Relaxed surfaces of WSe2 (Pnma)

Miller indices refer to the conventional cell with roughly a = 6.0 Å, b = 3.3 Å, c = 13.6 Å. A slab's termination, or an adsorbate's site, needn't be the most stable one. Unless it was free, the lattice is the bulk crystal's, which may come from another functional.

A (001) slab (8 Se and 4 W atoms), relaxed in r2SCAN:
12
Lattice="3.3105 0 0 0 5.9253 0 0 0 25.3909" pbc="T T F"
Se 2.483 0.508 7.375
Se 0.828 3.425 7.859
W 0.828 1.119 9.165
W 2.483 4.807 9.331
Se 2.483 2.5 10.631
Se 0.828 5.417 11.122
Se 0.828 2.454 14.269
Se 2.483 5.462 14.76
W 2.483 1.845 16.06
W 0.828 4.081 16.226
Se 0.828 0.462 17.532
Se 2.483 3.471 18.016
